Relaxed point defects in RbGaZn3S5 (C2/c)

Each is one defect in a periodic cell, named by the atoms that it adds and removes. Nearby atoms may have rearranged, and its site needn't be the most stable one. Unless it was free, the lattice is the bulk crystal's, which may come from another functional.

P in place of one S atom (Ga16PRb16S79Zn48, charge -1), relaxed in r2SCAN:
160
Lattice="10.6868 0 0.0002 0 10.6868 0 -2.6728 0 31.3864" pbc="T T T"
S 0.67 2.005 1.205
S 8.682 4.677 1.203
S 6.011 7.343 1.194
S 3.348 10.008 1.204
Rb 6.015 2 1.622
Rb 3.336 4.668 1.638
Rb 0.667 7.341 1.621
Rb 8.681 10.017 1.64
Ga 2.003 0.66 2.57
Ga 10.019 3.336 2.578
Ga 7.342 6.004 2.557
Ga 4.684 8.678 2.563
S 3.391 2.03 3.721
S 8.63 1.972 3.733
S 0.699 4.726 3.725
S 0.638 9.956 3.72
S 5.985 4.648 3.758
S 3.324 7.323 3.767
S 8.702 7.358 3.762
S 6.036 10.039 3.767
Zn 4.642 0.657 5.14
Zn 7.38 3.36 5.143
Zn 4.703 6.027 5.148
Zn 10.005 5.971 5.143
Zn 7.321 8.649 5.145
Zn 2.022 8.72 5.141
Zn 10.077 0.71 5.158
Zn 1.947 3.276 5.156
P 0.671 1.992 6.5
S 6.01 2.005 6.468
S 3.357 4.676 6.454
S 8.664 4.693 6.53
S 0.669 7.345 6.467
S 6.016 7.336 6.529
S 3.359 10.002 6.522
S 8.672 9.991 6.455
Zn 1.961 0.694 7.82
Zn 7.365 0.665 7.808
Zn -0.626 3.295 7.805
Zn 4.656 3.326 7.834
Zn 2.004 5.986 7.811
Zn -0.663 8.688 7.832
Zn 7.344 6.006 7.883
Zn 4.675 8.669 7.856
S 3.354 1.994 9.238
S 8.658 2.006 9.202
S 0.662 4.697 9.206
S 5.999 4.658 9.231
S 3.326 7.333 9.194
S 8.689 7.355 9.231
S 0.667 9.991 9.244
S 6.015 10.028 9.188
Zn -0.691 0.678 10.53
Zn 1.993 3.361 10.532
Zn 4.658 6.023 10.544
Zn 7.328 8.706 10.543
Zn 4.696 0.661 10.556
Zn 7.351 3.311 10.562
Zn -0.648 6.007 10.561
Zn 2.01 8.655 10.559
S 0.695 1.974 11.922
S 3.377 4.642 11.942
S 8.651 4.702 11.944
S 6.042 7.316 11.932
S 3.312 10.042 11.94
S 8.713 9.979 11.941
S 5.978 2.026 11.969
S 0.64 7.373 11.97
Ga 7.353 0.654 13.134
Ga -0.669 3.329 13.119
Ga 2.011 5.997 13.134
Ga 4.675 8.676 13.124
Rb 3.325 2.003 14.07
Rb 6.009 4.677 14.078
Rb 8.675 7.347 14.078
Rb 0.667 10.027 14.071
S 8.691 1.992 14.488
S 0.672 4.657 14.485
S 3.351 7.335 14.489
S 6.017 10 14.488
S 2.005 0.671 16.912
S 4.675 3.34 16.908
S 7.348 6.015 16.911
S -0.668 8.684 16.908
Rb 7.342 0.669 17.256
Rb -0.668 3.341 17.259
Rb 1.998 6.011 17.256
Rb 4.676 8.685 17.259
Ga 6.006 4.682 18.247
Ga 0.662 10.026 18.246
Ga 3.343 2.005 18.252
Ga 8.686 7.348 18.252
S -0.703 0.702 19.45
S 7.372 3.315 19.447
S 4.64 6.046 19.45
S 2.03 8.659 19.447
S 4.705 0.64 19.458
S 1.975 3.369 19.457
S -0.639 5.984 19.459
S 7.318 8.712 19.456
Zn 0.684 1.983 20.823
Zn 5.995 2.028 20.823
Zn 3.351 4.667 20.824
Zn 8.665 4.687 20.823
Zn 6.027 7.327 20.823
Zn 0.652 7.372 20.823
Zn 3.322 10.031 20.823
Zn 8.694 10.009 20.824
S 2.002 0.665 22.199
S 7.35 0.681 22.161
S -0.671 3.336 22.159
S 4.682 3.355 22.197
S 2.006 6.024 22.161
S 7.345 6.008 22.199
S -0.661 8.698 22.197
S 4.672 8.679 22.16
Zn -2.005 2.014 23.539
Zn 3.341 2.016 23.531
Zn 0.666 4.681 23.509
Zn -2.003 7.359 23.531
Zn 3.338 7.357 23.54
Zn 6.009 10.025 23.508
Zn 6.012 4.682 23.568
Zn 0.669 10.026 23.568
S -0.673 0.68 24.909
S 4.674 0.666 24.865
S 7.347 3.338 24.912
S 1.999 3.351 24.866
S -0.67 6.01 24.865
S 4.67 6.024 24.91
S 2.004 8.681 24.911
S 7.343 8.695 24.865
Zn 0.685 2.03 26.249
Zn 5.991 1.982 26.25
Zn 3.325 4.664 26.249
Zn 0.647 7.325 26.249
Zn 6.03 7.372 26.249
Zn -2.02 10.008 26.249
Zn -1.988 4.692 26.251
Zn 3.356 10.036 26.251
S 1.976 0.646 27.612
S 7.373 0.697 27.616
S -0.691 3.321 27.618
S 4.697 3.363 27.612
S 2.03 6.04 27.615
S 7.319 5.989 27.612
S -0.647 8.706 27.612
S 4.654 8.665 27.616
Ga 3.333 2.006 28.83
Ga 0.67 4.683 28.833
Ga -2.009 7.348 28.83
Ga 6.013 10.026 28.833
Rb -0.667 0.671 29.824
Rb 7.346 3.339 29.824
Rb 4.675 6.014 29.817
Rb 2.003 8.682 29.815
S 4.672 0.672 30.166
S 2.001 3.343 30.169
S -0.67 6.015 30.167
S 7.344 8.685 30.168

P in place of one S atom (Ga16PRb16S79Zn48, charge +1), relaxed in r2SCAN:
160
Lattice="10.6868 0 0.0002 0 10.6868 0 -2.6728 0 31.3864" pbc="T T T"
S 0.674 2.006 1.198
S 8.679 4.692 1.209
S 6.021 7.355 1.211
S 3.36 10.005 1.201
Rb 6.033 2.022 1.563
Rb 3.359 4.697 1.566
Rb 0.689 7.367 1.565
Rb 8.691 10.026 1.568
Ga 2.026 0.667 2.515
Ga 10.028 3.355 2.524
Ga 7.35 6.028 2.558
Ga 4.695 8.685 2.558
S 3.388 2.022 3.736
S 0.693 4.716 3.747
S 8.669 2.008 3.768
S 5.99 4.659 3.772
S 3.326 7.331 3.781
S 8.728 7.383 3.765
S 0.677 10.002 3.76
S 6.054 10.051 3.777
Zn 4.66 0.652 5.145
Zn 10.079 0.72 5.074
Zn 1.958 3.277 5.06
Zn 4.688 6.021 5.138
Zn 10.003 5.998 5.145
Zn 7.355 8.672 5.13
Zn 7.371 3.381 5.151
Zn 2.049 8.719 5.156
S 6.011 2.015 6.475
S 3.316 4.628 6.474
S 8.673 4.702 6.532
S 6.024 7.348 6.521
S 0.673 7.358 6.47
S 3.366 10.016 6.54
S 8.736 10.052 6.482
P 0.694 2.008 6.568
Zn 7.351 0.68 7.829
Zn -0.659 3.318 7.841
Zn 1.993 6.002 7.821
Zn 1.993 0.677 7.88
Zn 4.671 3.319 7.867
Zn 7.345 6.013 7.891
Zn -0.642 8.682 7.866
Zn 4.68 8.67 7.875
S 8.658 2.012 9.211
S 0.661 4.696 9.204
S 6.001 4.667 9.232
S 3.328 7.326 9.193
S 8.691 7.358 9.23
S 6.027 10.023 9.194
S 3.362 1.992 9.257
S 0.679 9.997 9.256
Zn 4.705 0.642 10.597
Zn -0.685 0.683 10.562
Zn 7.345 3.321 10.599
Zn 1.983 3.355 10.561
Zn -0.655 6.006 10.591
Zn 4.655 6.019 10.576
Zn 2.025 8.651 10.593
Zn 7.338 8.703 10.58
S 0.693 1.974 11.929
S 3.37 4.631 11.935
S 8.643 4.712 11.946
S 6.045 7.31 11.929
S 3.314 10.038 11.948
S 8.723 9.984 11.941
S 5.977 2.026 11.968
S 0.643 7.37 11.961
Ga -0.675 3.337 13.137
Ga 2.01 5.994 13.149
Ga 4.679 8.669 13.141
Ga 7.354 0.654 13.151
Rb 3.328 2 14.134
Rb 6.007 4.674 14.139
Rb 8.677 7.345 14.136
Rb 0.67 10.017 14.133
S 8.686 1.998 14.482
S 0.667 4.663 14.481
S 3.35 7.329 14.482
S 6.021 9.996 14.481
S 2.002 0.671 16.921
S 4.671 3.341 16.922
S 7.346 6.016 16.923
S -0.671 8.685 16.92
Rb 7.339 0.669 17.293
Rb -0.671 3.342 17.294
Rb 1.995 6.012 17.293
Rb 4.672 8.685 17.295
Ga 3.338 2.005 18.27
Ga 6.006 4.681 18.264
Ga 8.683 7.351 18.27
Ga 0.663 10.024 18.264
S 4.705 0.641 19.468
S -0.703 0.704 19.459
S 7.373 3.314 19.459
S 1.972 3.372 19.466
S -0.639 5.985 19.468
S 4.639 6.047 19.459
S 2.03 8.657 19.459
S 7.315 8.716 19.467
Zn 0.684 1.983 20.834
Zn 5.993 2.028 20.836
Zn 3.35 4.668 20.835
Zn 8.665 4.689 20.834
Zn 6.027 7.326 20.834
Zn 0.65 7.372 20.835
Zn 3.322 10.032 20.834
Zn 8.694 10.011 20.835
S 2.001 0.665 22.205
S 7.351 0.682 22.168
S -0.672 3.336 22.165
S 4.68 3.357 22.203
S 2.006 6.026 22.168
S 7.344 6.008 22.206
S -0.663 8.7 22.204
S 4.671 8.679 22.165
Zn 3.34 2.017 23.531
Zn 8.68 2.016 23.543
Zn 0.665 4.682 23.508
Zn -2.004 7.36 23.531
Zn 3.337 7.359 23.543
Zn 6.008 10.026 23.508
Zn 6.01 4.684 23.57
Zn 0.667 10.027 23.57
S -0.675 0.681 24.911
S 4.674 0.668 24.863
S 7.346 3.34 24.913
S 1.999 3.353 24.864
S -0.669 6.011 24.863
S 4.67 6.026 24.912
S 2.003 8.684 24.913
S 7.342 8.696 24.863
Zn 0.686 2.031 26.24
Zn 5.99 1.983 26.242
Zn -1.987 4.695 26.243
Zn 3.322 4.665 26.24
Zn 0.647 7.326 26.241
Zn 6.03 7.376 26.241
Zn -2.022 10.007 26.241
Zn 3.356 10.039 26.243
S 1.977 0.65 27.609
S 7.374 0.701 27.615
S -0.689 3.324 27.615
S 4.697 3.367 27.609
S 2.03 6.043 27.615
S 7.321 5.993 27.61
S -0.645 8.709 27.609
S 4.654 8.668 27.615
Ga 3.337 2.008 28.818
Ga 0.67 4.686 28.823
Ga -2.008 7.353 28.818
Ga 6.015 10.029 28.823
Rb -0.661 0.675 29.765
Rb 7.347 3.35 29.766
Rb 4.679 6.022 29.766
Rb 2.007 8.689 29.764
S 4.675 0.675 30.167
S 2.002 3.344 30.167
S -0.671 6.018 30.167
S 7.347 8.689 30.169

P in place of one S atom (Ga16PRb16S79Zn48, atomic moments summing to 0.6 μB), relaxed in r2SCAN:
160
Lattice="10.6868 0 0.0002 0 10.6868 0 -2.6728 0 31.3864" pbc="T T T"
S 0.667 2.004 1.183
S 8.677 4.682 1.2
S 6.006 7.345 1.207
S 3.342 10.006 1.201
Rb 6.007 1.999 1.579
Rb 3.337 4.677 1.585
Rb 0.665 7.344 1.581
Rb 8.671 10.011 1.586
Ga 1.998 0.66 2.527
Ga 10.013 3.336 2.53
Ga 7.338 6.009 2.553
Ga 4.68 8.681 2.558
S 3.38 2.004 3.731
S 8.639 1.994 3.743
S 0.674 4.706 3.741
S 0.654 9.974 3.735
S 5.974 4.648 3.759
S 3.315 7.32 3.764
S 8.705 7.366 3.761
S 6.043 10.038 3.77
Zn 4.656 0.64 5.148
Zn 10.077 0.725 5.065
Zn 1.954 3.271 5.062
Zn 7.361 3.373 5.147
Zn 4.675 6.014 5.139
Zn 9.995 5.991 5.149
Zn 2.03 8.708 5.146
Zn 7.338 8.661 5.141
S 6.005 2.008 6.471
S 3.306 4.625 6.462
S 8.66 4.696 6.524
S 0.667 7.35 6.471
S 6.009 7.335 6.516
S 3.351 10.005 6.528
S 8.721 10.047 6.457
P 0.679 1.992 6.562
Zn 7.352 0.672 7.822
Zn -0.662 3.319 7.837
Zn 1.993 5.997 7.823
Zn -0.66 8.682 7.847
Zn 1.994 0.673 7.879
Zn 4.666 3.322 7.859
Zn 7.337 6.009 7.888
Zn 4.672 8.669 7.865
S 3.359 1.995 9.25
S 8.653 2.009 9.206
S 0.655 4.695 9.202
S 5.999 4.661 9.232
S 3.327 7.327 9.19
S 8.685 7.356 9.224
S 0.667 9.989 9.244
S 6.017 10.024 9.186
Zn -0.689 0.679 10.547
Zn 1.984 3.36 10.549
Zn 4.699 0.646 10.581
Zn 7.344 3.316 10.59
Zn -0.654 6.01 10.578
Zn 4.655 6.019 10.562
Zn 2.018 8.652 10.576
Zn 7.33 8.703 10.56
S 0.692 1.973 11.922
S 3.371 4.636 11.937
S 8.646 4.709 11.943
S 6.043 7.311 11.926
S 3.313 10.035 11.943
S 8.716 9.982 11.936
S 5.974 2.022 11.968
S 0.641 7.373 11.962
Ga 7.355 0.654 13.143
Ga -0.674 3.332 13.127
Ga 2.007 5.994 13.142
Ga 4.68 8.671 13.133
Rb 3.329 2 14.106
Rb 6.008 4.675 14.112
Rb 8.675 7.345 14.11
Rb 0.669 10.021 14.106
S 8.69 1.994 14.485
S 0.666 4.658 14.479
S 3.349 7.333 14.48
S 6.02 10 14.482
S 2.003 0.672 16.908
S 4.674 3.341 16.911
S 7.347 6.016 16.907
S -0.671 8.684 16.91
Rb 7.34 0.67 17.277
Rb -0.67 3.342 17.279
Rb 1.997 6.013 17.277
Rb 4.674 8.686 17.279
Ga 3.34 2.004 18.257
Ga 6.008 4.684 18.252
Ga 8.682 7.347 18.258
Ga 0.663 10.026 18.251
S -0.704 0.704 19.447
S 7.372 3.314 19.447
S 4.639 6.046 19.448
S 2.03 8.659 19.447
S 4.705 0.641 19.457
S 1.972 3.37 19.455
S -0.639 5.984 19.458
S 7.317 8.715 19.455
Zn 0.683 1.983 20.825
Zn 5.994 2.029 20.827
Zn 3.35 4.667 20.826
Zn 8.663 4.689 20.825
Zn 6.028 7.327 20.824
Zn 0.651 7.372 20.826
Zn 3.321 10.032 20.826
Zn 8.695 10.011 20.826
S 2 0.665 22.199
S 7.351 0.682 22.161
S -0.671 3.338 22.157
S 4.682 3.357 22.197
S 2.006 6.024 22.161
S 7.343 6.009 22.199
S -0.661 8.7 22.197
S 4.673 8.68 22.158
Zn 3.341 2.017 23.525
Zn 8.681 2.016 23.536
Zn 0.666 4.681 23.506
Zn -2.003 7.36 23.525
Zn 3.337 7.359 23.536
Zn 6.009 10.025 23.505
Zn 6.013 4.682 23.568
Zn 0.669 10.026 23.568
S -0.675 0.681 24.909
S 4.673 0.667 24.863
S 7.348 3.337 24.915
S 1.999 3.351 24.863
S -0.67 6.01 24.863
S 4.669 6.025 24.909
S 2.004 8.681 24.915
S 7.343 8.695 24.863
Zn 0.684 2.031 26.239
Zn 5.989 1.981 26.242
Zn -1.987 4.693 26.244
Zn 3.322 4.664 26.239
Zn 0.645 7.325 26.242
Zn 6.03 7.373 26.24
Zn -2.022 10.008 26.24
Zn 3.355 10.038 26.244
S 1.973 0.648 27.613
S 7.374 0.698 27.618
S -0.692 3.32 27.619
S 4.696 3.366 27.612
S 2.029 6.04 27.616
S 7.318 5.989 27.613
S -0.648 8.71 27.612
S 4.653 8.665 27.617
Ga 3.337 2.004 28.82
Ga 0.665 4.686 28.824
Ga -2.007 7.348 28.82
Ga 6.01 10.029 28.824
Rb -0.667 0.671 29.779
Rb 7.342 3.343 29.779
Rb 4.673 6.018 29.779
Rb 2.002 8.683 29.778
S 4.673 0.674 30.173
S 2.001 3.343 30.163
S -0.673 6.017 30.173
S 7.346 8.688 30.165
